Relaxed structures from a DFT study of the gas-phase abstraction HfF4 + CH3 → HfF3 + CH3F

They can include metastable forms and fragments. Learned potentials proposed many of the starting structures.

A free molecule (3 F and 1 Hf atoms, doublet), relaxed in ωB97X-D3(BJ):
4
pbc="F F F"
Hf 0.001 -0.004 0.004
F 1.636 0.959 0.222
F -0.104 -1.431 -1.262
F -1.533 0.476 1.036

The reactants' complex (1 C, 4 F, 3 H and 1 Hf atoms, doublet), relaxed in ωB97X-D3(BJ):
9
pbc="F F F"
Hf 0.559 0.575 0.944
F 1.424 1.463 2.39
F -0.273 1.994 -0.035
F -0.668 -0.62 1.798
F 1.989 -0.296 0.016
C -0.725 -0.745 -1.222
H -1.728 -0.397 -0.965
H -0.162 -0.223 -2.001
H -0.416 -1.751 -0.924
